Relaxed surfaces of SbP4 (C2/m)

Miller indices refer to the conventional cell with roughly a = 12.9 Å, b = 6.5 Å, c = 22.1 Å, beta = 106.4°. A slab's termination, or an adsorbate's site, needn't be the most stable one. Unless it was free, the lattice is the bulk crystal's, which may come from another functional.

A (101) slab (96 P and 24 Sb atoms), relaxed in r2SCAN+rVV10 with the first 54 atoms held:
120
Lattice="6.5192 0 0 0 28.3169 0 0 0 28.8472" pbc="T T F"
P 1.641 20.938 11.414
P 4.879 20.938 11.414
P 1.59 9.037 11.942
P 4.929 9.037 11.942
P 0 7.511 12.011
Sb 1.766 12.764 12.022
Sb 4.754 12.764 12.022
P 3.26 17.923 11.965
P 0 18.017 12.033
P 3.26 7.605 12.08
P 1.59 16.492 12.103
P 4.929 16.492 12.103
P 1.641 4.59 12.631
P 4.879 4.59 12.631
P 0 3.14 12.883
P 3.26 3.117 12.879
P 1.63 0.162 13.446
P 4.889 0.162 13.446
P 0 27.026 13.726
P 3.26 27.022 13.721
Sb 1.41 10.521 14.055
Sb 5.109 10.521 14.055
P 0 7.178 14.275
P 3.26 7.209 14.325
P 1.624 24.047 14.26
P 4.895 24.047 14.26
Sb 1.63 14.891 14.424
Sb 4.889 14.891 14.424
P 0 22.573 14.522
P 1.635 5.736 14.587
P 4.884 5.736 14.587
P 3.26 22.605 14.572
Sb 1.85 19.262 14.792
Sb 4.67 19.262 14.792
P 0 2.761 15.126
P 3.26 2.757 15.121
P 1.629 1.304 15.402
P 4.89 1.304 15.402
P 3.26 26.643 15.964
P 0 26.666 15.968
P 1.619 25.193 16.216
P 4.9 25.193 16.216
P 1.67 13.291 16.745
P 4.85 13.291 16.745
P 3.26 11.766 16.814
Sb 1.494 17.019 16.825
Sb 5.025 17.019 16.825
P 0 22.178 16.767
P 3.26 22.272 16.836
P 0 11.86 16.882
P 1.67 20.746 16.905
P 4.85 20.746 16.905
P 1.619 8.845 17.433
P 4.9 8.845 17.433
P 1.651 4.869 6.911
P 4.868 4.869 6.911
P 0 3.432 7.146
P 3.26 3.378 7.077
Sb 1.439 8.594 7.585
Sb 5.08 8.594 7.585
P 1.624 0.406 7.824
P 4.895 0.406 7.824
P 0 27.272 8.106
P 3.26 27.284 8.104
P 1.627 24.276 8.696
P 4.892 24.276 8.696
P 0 22.823 8.954
P 3.26 22.833 8.963
Sb 1.813 6.216 9.137
Sb 4.706 6.216 9.137
P 3.26 3.045 9.3
P 0 3.076 9.359
Sb 1.876 10.721 9.497
Sb 4.643 10.721 9.497
P 1.636 19.786 9.473
P 4.883 19.786 9.473
P 1.627 1.629 9.719
P 4.892 1.629 9.719
P 3.26 18.318 9.73
P 0 18.351 9.785
Sb 1.415 14.983 9.985
Sb 5.104 14.983 9.985
P 0 26.904 10.33
P 3.26 26.903 10.328
P 1.629 25.449 10.623
P 4.89 25.449 10.623
P 0 22.395 11.173
P 3.26 22.417 11.181
P 0 7.36 17.65
P 3.26 7.383 17.653
P 1.629 4.29 18.226
P 4.89 4.29 18.226
P 0 2.832 18.512
P 3.26 2.836 18.52
Sb 1.844 14.772 18.877
Sb 4.676 14.772 18.877
Sb 1.622 19.299 18.982
Sb 4.897 19.299 18.982
P 3.26 11.428 19.055
P 0 11.454 19.107
P 1.636 28.089 19.117
P 4.883 28.089 19.117
P 1.625 9.989 19.372
P 4.894 9.989 19.372
P 3.26 26.617 19.416
P 0 26.666 19.476
P 0 6.927 19.866
P 3.26 6.931 19.869
Sb 1.343 23.165 19.918
Sb 5.176 23.165 19.918
P 1.63 5.483 20.14
P 4.889 5.483 20.14
P 0 2.417 20.733
P 3.26 2.451 20.743
P 1.643 0.987 21.015
P 4.876 0.987 21.015
P 3.26 26.192 21.62
P 0 26.285 21.704
P 1.593 24.799 21.904
P 4.927 24.799 21.904

A (11-3) slab (96 P and 24 Sb atoms), relaxed in r2SCAN+rVV10 with the first 46 atoms held:
120
Lattice="7.1965 0 0 0.2334 25.8184 0 0 0 28.4926" pbc="T T F"
P 3.926 22.573 11.509
P 5.492 17.419 11.624
P 4.082 19.099 11.81
Sb 6.366 4.978 11.911
P 1.686 16.676 12.013
P 0.276 18.357 12.199
P 1.842 13.202 12.313
P 0.403 14.862 12.481
Sb 3.375 1.767 12.595
P 5.211 12.434 12.691
P 3.826 14.136 12.885
P 0.059 0.992 13.008
P 5.474 9.08 13.015
P 3.898 10.616 13.143
Sb 1.968 5.877 13.204
P 5.745 2.577 13.252
P 0.46 23.305 13.331
P 6.225 24.978 13.501
P 3.873 22.58 13.713
Sb 0.484 10.073 13.935
P 2.44 24.243 13.911
P 4.015 19.079 14.011
P 2.6 20.757 14.194
Sb 4.889 6.638 14.297
P 0.215 18.337 14.401
P 5.997 20.015 14.583
Sb 2.098 3.203 14.659
P 0.375 14.851 14.683
P 6.139 16.514 14.881
P 3.787 14.117 15.093
P 4.034 10.699 15.342
P 2.355 15.789 15.263
Sb 0.614 7.398 15.39
P 5.88 2.66 15.451
P 4.304 4.196 15.579
P 2.523 12.284 15.586
P 6.185 24.958 15.709
P 4.567 0.842 15.903
Sb 6.403 11.509 15.999
P 2.413 24.232 16.114
P 0.74 0.074 16.281
P 2.539 20.737 16.395
P 1.129 22.418 16.581
Sb 3.413 8.297 16.683
P 5.93 19.995 16.784
P 4.52 21.676 16.97
P 3.975 12.787 6.774
Sb 1.661 1.641 7.36
P 4.519 9.356 7.499
P 3.575 14.661 7.5
P 4.013 20.929 7.822
P 2.882 24.051 7.838
P 3.176 11.06 7.905
Sb 5.978 22.815 7.924
P 1.484 5.671 7.967
P 0.86 8.827 7.999
P 6.417 10.356 8.078
Sb 4.399 1.741 8.269
P 6.926 6.922 8.309
P 1.095 25.222 8.35
P 2.226 22.063 8.54
P 7.027 19.153 8.826
P 7.089 15.859 8.873
Sb 3.484 6.937 8.995
P 5.655 20.734 9.29
P 5.716 17.483 9.39
Sb 0.822 3.439 9.518
P 3.145 14.839 9.636
Sb 4.603 24.902 9.601
P 1.731 16.551 9.759
P 3.26 11.428 10.051
P 1.825 13.109 10.119
P 6.591 10.675 10.253
Sb 3.6 3.596 10.381
P 6.918 7.24 10.538
Sb 1.863 8.687 10.522
P 5.228 12.395 10.473
P 1.59 25.397 10.485
P 1.998 21.767 10.738
P 6.954 1.004 10.846
P 5.408 8.868 10.828
P 0.574 23.438 11.098
P 5.373 20.926 11.449
P 6.083 16.532 17.075
P 4.639 18.174 17.199
P 2.174 15.775 17.499
P 4.314 4.537 17.737
P 2.402 12.503 17.744
P 0.819 14.019 17.696
P 0.792 17.479 17.743
P 2.661 6.005 17.943
P 4.45 0.914 18.135
Sb 6.047 9.306 18.119
P 3.151 2.724 18.351
P 0.688 0.048 18.48
P 6.478 1.728 18.61
Sb 4.855 13.305 18.648
P 1.016 22.439 18.792
Sb 2.081 9.846 18.906
P 6.794 24.123 18.9
P 4.226 21.501 19.198
Sb 7.127 4.761 19.434
P 4.638 18.263 19.415
P 0.19 13.696 19.773
P 3.062 19.774 19.794
P 2.784 22.95 19.915
P 0.621 17.362 19.958
P 3.17 6.343 20.077
Sb 4.612 10.814 20.097
Sb 4.226 15.778 20.292
Sb 6.661 7.408 20.428
P 3.344 2.964 20.55
P 6.376 18.881 20.496
P 6.76 15.573 20.714
P 6.544 1.819 20.793
P 1.892 7.991 20.756
P 6.227 24.126 21.003
P 2.063 4.715 21.081
P 5.386 3.64 21.199
P 5.565 0.141 21.805

A (11-3) slab (160 P and 40 Sb atoms), relaxed in r2SCAN+rVV10 with the first 46 atoms held:
200
Lattice="7.1965 0 0 0.2334 25.8184 0 0 0 38.0353" pbc="T T F"
P 0.74 0.074 16.281
P 2.539 20.737 16.395
P 1.129 22.418 16.581
Sb 3.413 8.297 16.683
P 5.93 19.995 16.784
P 4.52 21.676 16.97
P 6.085 16.521 17.085
P 4.646 18.181 17.252
Sb 0.423 5.086 17.366
P 2.259 15.753 17.463
P 0.874 17.455 17.657
P 4.303 4.31 17.78
P 2.521 12.399 17.786
P 0.945 13.935 17.915
P 2.792 5.896 18.023
Sb 6.211 9.196 17.975
P 4.47 0.805 18.103
P 3.038 2.478 18.272
P 0.686 0.08 18.484
P 6.451 1.744 18.682
Sb 4.727 13.392 18.706
P 1.062 22.398 18.782
P 6.844 24.076 18.965
Sb 1.936 9.957 19.068
P 4.459 21.656 19.172
Sb 6.342 6.522 19.43
P 3.044 23.334 19.355
P 4.619 18.17 19.455
P 3.186 19.833 19.652
P 0.834 17.435 19.865
P 6.599 19.108 20.034
P 1.081 14.018 20.114
P 2.927 5.979 20.222
Sb 4.858 10.717 20.162
P 1.351 7.515 20.351
P 6.767 15.603 20.357
P 2.999 2.459 20.48
P 1.614 4.161 20.674
Sb 3.45 14.828 20.77
P 6.423 1.733 20.885
P 4.984 3.392 21.052
P 6.783 24.056 21.167
P 5.373 25.737 21.353
Sb 0.46 11.616 21.454
P 2.977 23.314 21.555
P 1.567 24.994 21.741
P 4.026 12.775 6.753
Sb 1.683 1.669 7.283
P 4.523 9.347 7.49
P 3.6 14.63 7.51
P 3.162 11.055 7.842
P 4.023 20.924 7.806
P 2.871 24.062 7.794
Sb 5.974 22.8 7.854
P 1.564 5.716 7.981
P 0.865 8.846 7.997
P 6.409 10.357 8.083
Sb 4.423 1.699 8.183
P 6.975 6.92 8.305
P 1.108 25.276 8.298
P 2.235 22.069 8.513
P 7.075 19.197 8.763
P 7.095 15.782 8.907
Sb 3.525 7.01 9.016
P 5.781 17.49 9.302
P 5.694 20.736 9.252
Sb 0.858 3.447 9.493
Sb 4.617 24.889 9.518
P 3.122 14.779 9.632
P 1.769 16.532 9.693
P 3.23 11.413 9.988
P 1.767 13.068 10.097
Sb 3.637 3.513 10.323
P 6.578 10.687 10.255
P 5.187 12.384 10.434
P 1.618 25.498 10.426
P 6.983 7.28 10.528
Sb 1.893 8.766 10.527
P 2.037 21.809 10.712
P 6.939 1.07 10.81
P 5.433 8.856 10.844
P 0.643 23.518 10.999
P 5.441 20.935 11.417
P 5.577 17.392 11.531
P 3.983 22.57 11.51
P 4.174 19.093 11.751
P 1.734 16.626 11.947
Sb 6.446 5.186 12.008
P 0.317 18.32 12.152
P 1.758 13.155 12.313
P 0.39 14.879 12.437
Sb 3.45 1.733 12.577
P 5.168 12.409 12.636
P 3.757 14.087 12.828
P 0.091 1.103 12.971
P 5.523 9.063 13.037
P 3.913 10.566 13.142
Sb 1.818 5.958 13.186
P 0.518 23.395 13.197
P 5.777 2.636 13.328
P 6.302 25.079 13.45
P 3.882 22.575 13.711
P 2.477 24.265 13.887
Sb 0.515 10.069 13.961
P 4.061 19.083 13.962
P 2.625 20.754 14.177
Sb 4.969 6.734 14.331
P 0.234 18.307 14.368
Sb 2.109 3.417 14.542
P 0.367 14.856 14.647
P 6.027 20 14.574
P 6.146 16.524 14.874
P 3.75 14.092 15.041
P 2.337 15.778 15.247
P 4.049 10.688 15.342
P 5.853 2.648 15.498
Sb 0.544 7.409 15.459
P 4.35 4.244 15.596
P 2.53 12.27 15.586
P 6.2 24.971 15.664
P 4.565 0.849 15.903
Sb 6.409 11.5 15.993
P 2.398 24.226 16.09
P 3.164 19.84 21.854
P 1.733 21.501 22.027
Sb 4.684 8.426 22.166
P 6.521 19.065 22.246
P 5.14 20.79 22.424
P 6.711 15.677 22.547
P 1.356 7.621 22.556
Sb 3.287 12.46 22.688
P 5.21 17.279 22.688
P 7.055 9.213 22.836
P 1.496 4.117 22.879
P 0.091 5.816 23.073
P 4.894 3.352 23.265
P 3.472 5.013 23.505
P 5.249 25.687 23.545
Sb 1.744 16.385 23.598
P 3.601 1.55 23.713
Sb 6.148 13.168 23.775
P 1.455 24.969 23.96
P 6.958 0.793 24.207
Sb 3.433 9.863 24.221
P 1.656 21.474 24.218
P 0.214 23.122 24.385
P 5.034 20.761 24.642
Sb 1.859 13.84 24.894
P 5.207 17.348 24.879
P 3.597 22.445 24.863
P 7.204 9.304 25.042
P 3.733 18.967 24.986
P 5.647 10.851 25.112
P 7.221 5.78 25.288
P 5.872 7.511 25.518
P 3.409 4.927 25.709
Sb 0.369 18.064 25.707
P 3.471 1.466 25.916
P 2.032 6.631 25.879
P 2.066 3.156 26.125
Sb 4.548 14.646 26.303
P 6.803 0.706 26.42
P 5.372 2.381 26.639
P 7.275 23.09 26.574
P 5.776 24.684 26.726
P 3.533 19.025 27.15
P 3.337 22.341 27.09
P 1.988 20.573 27.195
P 5.622 11.127 27.302
P 1.952 24.048 27.331
P 3.871 12.471 27.542
Sb 7.201 15.691 27.65
P 5.762 7.512 27.726
P 4.457 9.304 27.905
P 1.951 6.561 28.081
Sb 6.013 19.677 28.09
P 0.597 8.277 28.245
P 1.903 3.118 28.34
P 0.552 4.856 28.43
Sb 3.223 16.277 28.468
P 5.057 2.137 28.846
P 5.731 24.734 28.949
Sb 1.156 11.291 29.103
P 1.329 20.176 29.248
P 3.905 0.373 29.371
P 3.649 3.649 29.489
P 1.713 23.844 29.536
Sb 5.75 17.231 29.593
P 4.395 12.873 29.673
Sb 5.315 22.221 29.668
P 4.607 9.505 30.108
Sb 0.65 13.919 30.088
P 0.252 25.351 30.063
P 0.636 22.03 30.191
P 3.098 14.508 30.337
P 0.614 8.32 30.432
P 7.142 4.822 30.519
P 3.332 11.235 30.695
P 6.635 10.14 30.831
P 6.765 6.641 31.376

A (112) slab (96 P and 24 Sb atoms), relaxed in r2SCAN+rVV10 with the first 47 atoms held:
120
Lattice="7.1965 0 0 0.6044 25.5777 0 0 0 28.6541" pbc="T T F"
P 3.168 0.869 11.531
P 0.579 10.053 11.735
P 4.431 23.092 11.882
P 1.149 6.709 12.047
Sb 3.993 10.988 11.956
P 3.126 17.894 12.029
P 6.968 1.5 12.081
P 1.007 23.731 12.413
P 4.934 7.356 12.583
Sb 1.064 14.191 12.622
P 4.392 21.025 12.66
P 1.122 4.651 12.831
P 1.753 1.304 13.162
P 6.2 10.487 13.215
P 0.979 21.672 13.197
Sb 5.332 17.394 13.287
P 4.894 5.29 13.362
P 1.55 18.328 13.508
P 5.553 1.935 13.713
Sb 3.863 13.31 13.926
P 2.291 24.821 13.937
P 6.198 8.476 14.115
P 2.96 21.47 14.281
P 6.879 5.093 14.439
P 1.685 16.307 14.378
P 6.097 25.452 14.489
Sb 2.318 9.142 14.689
P 6.743 22.088 14.82
P 3.509 5.723 15.019
Sb 6.784 12.564 15.03
P 2.863 19.405 15.041
P 6.826 3.04 15.24
Sb 4.055 15.986 15.37
P 6.69 20.035 15.621
P 0.88 25.254 15.571
P 4.687 8.821 15.681
P 3.413 3.658 15.778
P 7.371 16.652 15.945
P 4.082 0.307 16.123
Sb 2.51 11.818 16.133
P 0.82 23.193 16.347
P 4.823 6.8 16.552
P 1.478 19.838 16.698
Sb 1.041 7.734 16.772
P 7.369 14.641 16.845
P 5.393 3.456 16.863
P 4.62 23.824 16.898
P 5.45 21.506 6.845
P 3.498 10.06 7.114
P 6.859 23.199 7.296
P 3.772 1.22 7.459
P 3.401 5.371 7.597
P 4.962 4.042 7.756
P 1.452 10.656 7.836
Sb 6.968 14.371 7.78
Sb 0.578 20.843 7.767
P 4.169 8.414 8.192
Sb 4.14 17.401 8.28
P 4.111 24.832 8.32
P 2.204 13.845 8.362
P 0.928 8.661 8.627
P 4.075 21.526 8.567
P 1.582 5.201 8.859
P 4.661 2.342 9.084
P 6.18 24.219 9.146
P 2.188 11.981 9.51
Sb 6.726 16.636 9.532
P 4.528 19.566 9.53
P 1.379 3.136 9.654
Sb 5.43 12.455 9.656
P 2.751 8.393 9.841
P 2.673 25.302 9.922
P 5.51 22.395 10.096
P 6.536 9.049 10.158
Sb 2.587 15.66 10.238
Sb 6.978 20.055 10.425
P 2.665 6.288 10.497
P 3.294 2.93 10.754
P 2.45 23.307 10.814
P 6.401 6.954 10.929
P 0.477 12.097 10.868
P 3.081 19.892 11.174
P 7.099 3.569 11.263
Sb 5.371 14.976 11.531
P 5.147 20.441 17.151
P 2.036 4.171 17.445
Sb 5.311 10.913 17.478
P 1.326 17.761 17.533
P 5.355 1.4 17.641
P 5.074 18.333 17.848
P 3.239 7.182 18.025
P 6.532 23.553 18.013
P 5.676 14.935 18.13
P 1.956 2.069 18.18
P 3.18 24.46 18.438
Sb 0.625 9.832 18.828
P 6.213 21.497 18.812
Sb 2.672 14.487 18.907
P 3.374 5.165 18.953
P 6.918 18.154 19.082
P 3.931 1.932 19.245
P 5.864 13.08 19.283
Sb 6.89 5.599 19.403
P 3.526 18.612 19.43
Sb 3.899 9.141 19.567
P 2.611 22.721 19.587
P 6.736 16.037 19.739
P 0.609 2.023 19.906
P 4.283 25.503 20.073
Sb 0.942 12.691 20.337
P 4.709 21.792 20.417
P 3.123 16.696 20.452
P 1.964 5.603 20.594
Sb 6.332 8.136 20.739
P 4.442 13.771 20.824
P 4.141 19.854 21.109
P 1.589 23.909 21.085
P 1.847 0.355 21.207
P 0.667 3.894 21.155
P 5.065 15.937 21.218

A (111) slab (128 P and 32 Sb atoms), relaxed in r2SCAN+rVV10 with the first 58 atoms held:
160
Lattice="14.393 0 0 -2.3484 22.8379 0 0 0 25.2281" pbc="T T F"
P 0.604 7.101 10.869
P 7.801 7.101 10.869
P 1.938 10.354 10.936
P 9.134 10.354 10.936
P 5.744 11.087 11.342
P 12.94 11.087 11.342
P -0.142 14.321 11.401
P 7.055 14.321 11.401
P 2.743 1.357 11.656
P 9.939 1.357 11.656
P 3.921 4.525 11.651
P 11.117 4.525 11.651
P 4.909 18.261 11.746
P 12.105 18.261 11.746
P 3.643 15.067 11.79
P 10.839 15.067 11.79
Sb 2.572 21.169 11.847
Sb 9.769 21.169 11.847
P 0.551 5.263 12.085
P 7.747 5.263 12.085
P 1.877 8.504 12.129
P 9.074 8.504 12.129
P 5.677 9.236 12.534
P 12.874 9.236 12.534
P -0.169 12.474 12.602
P 7.027 12.474 12.602
Sb 5.112 1.253 12.694
Sb 12.309 1.253 12.694
P 3.603 13.211 12.986
P 10.8 13.211 12.986
P 1.232 2.024 13.115
P 8.428 2.024 13.115
P 4.907 16.485 13.051
P 12.104 16.485 13.051
Sb -1.703 20.673 13.083
Sb 5.494 20.673 13.083
P 2.536 5.298 13.179
P 9.732 5.298 13.179
Sb 1.027 17.256 13.471
Sb 8.224 17.256 13.471
P 6.308 6.035 13.564
P 13.505 6.035 13.564
P 0.462 9.272 13.631
P 7.658 9.272 13.631
P 4.262 10.005 14.037
P 11.459 10.005 14.037
P 5.588 13.246 14.081
P 12.785 13.246 14.081
Sb 1.219 20.177 14.319
Sb 8.415 20.177 14.319
P 1.23 0.248 14.419
P 8.427 0.248 14.419
P 2.496 3.442 14.376
P 9.693 3.442 14.376
P 2.219 13.984 14.515
P 9.415 13.984 14.515
P 3.396 17.152 14.509
P 10.593 17.152 14.509
P 11.436 5.181 7.132
P 4.143 7.196 7.068
P 11.579 7.357 7.28
P 1.982 12.171 7.275
P 9.194 12.173 7.276
P 3.47 3.97 7.399
P 0.469 18.055 7.549
P 7.621 18.075 7.511
P -0.26 15.887 7.639
P 6.903 15.904 7.626
P 3.534 10.923 7.724
P 10.741 10.921 7.727
Sb 0.935 4.719 7.784
Sb 3.997 19.295 7.795
Sb 11.252 19.421 7.867
Sb 3.594 22.203 7.949
Sb 3.133 0.167 7.96
P 2.37 8.068 8.014
P 9.582 8.054 8.122
Sb 10.813 0.226 8.198
P 4.804 5.499 8.291
P 1.724 15.296 8.471
P 8.892 15.318 8.454
P 0.244 12.299 8.646
P 7.447 12.296 8.636
P 11.565 2.575 8.844
P 12.542 6.026 8.776
P 4.005 2.404 8.879
P -0.804 19.208 8.929
P 6.335 19.25 8.876
P 5.366 16.243 9.195
P 12.571 16.225 9.187
Sb 10.944 21.91 9.297
Sb -0.197 2.52 9.4
P 9.28 6.307 9.414
P 2.048 6.44 9.415
P 3.379 9.563 9.451
P 10.583 9.576 9.461
Sb 9.359 17.731 9.5
Sb 2.185 17.698 9.555
P 0.022 10.407 9.802
P 7.219 10.408 9.797
Sb 6.655 1.177 10.042
P 1.412 13.685 9.977
P 8.601 13.702 9.962
P 4.063 6.228 10.245
P 9.976 3.113 10.272
P 5.132 14.319 10.262
P 12.33 14.312 10.267
P 2.569 3.09 10.383
P 6.509 17.696 10.425
Sb 6.731 22.18 10.383
P 11.185 6.422 10.536
P -0.681 17.639 10.461
Sb -0.119 21.912 10.47
P 6.222 4.234 14.783
P 13.416 4.221 14.774
P 0.488 7.356 14.774
P 7.686 7.357 14.766
P 4.382 8.072 15.096
P 11.573 8.074 15.09
Sb 11.073 0.286 15.205
P 5.548 11.326 15.252
P 12.734 11.331 15.26
P 6.754 0.978 15.616
Sb 11.336 19.903 15.613
Sb 4.314 19.953 15.658
P 14.023 0.794 15.769
P 3.439 15.338 15.759
P 10.626 15.347 15.765
Sb -0.27 16.442 15.842
P 0.962 4.173 15.869
P 8.17 4.177 15.876
Sb 6.943 16.719 15.939
P 1.868 12.444 16.032
Sb 1.445 22.718 15.956
P 9.078 12.457 16.052
P 6.268 8.213 16.212
P 13.455 8.219 16.214
P 4.874 4.773 16.425
P 12.052 4.781 16.398
Sb 7.022 19.482 16.798
P 3.849 22.151 16.925
P 7.55 2.48 17.132
P 3.532 8.081 17.131
P 10.709 8.093 17.117
P 4.444 11.696 17.098
P 11.567 11.718 17.065
P 0.324 2.505 17.154
P 1.85 15.772 17.216
P 9.038 15.791 17.218
P 11.726 21.989 17.185
Sb -1.148 18.717 17.396
P 8.345 13.716 17.548
P 5.359 6.736 17.605
P 12.529 6.739 17.593
P 1.206 13.678 17.571
P 5.598 3.219 17.806
P 12.781 3.257 17.806
Sb -0.259 21.454 17.924
P 4.09 9.96 18.189
P 11.232 9.98 18.174
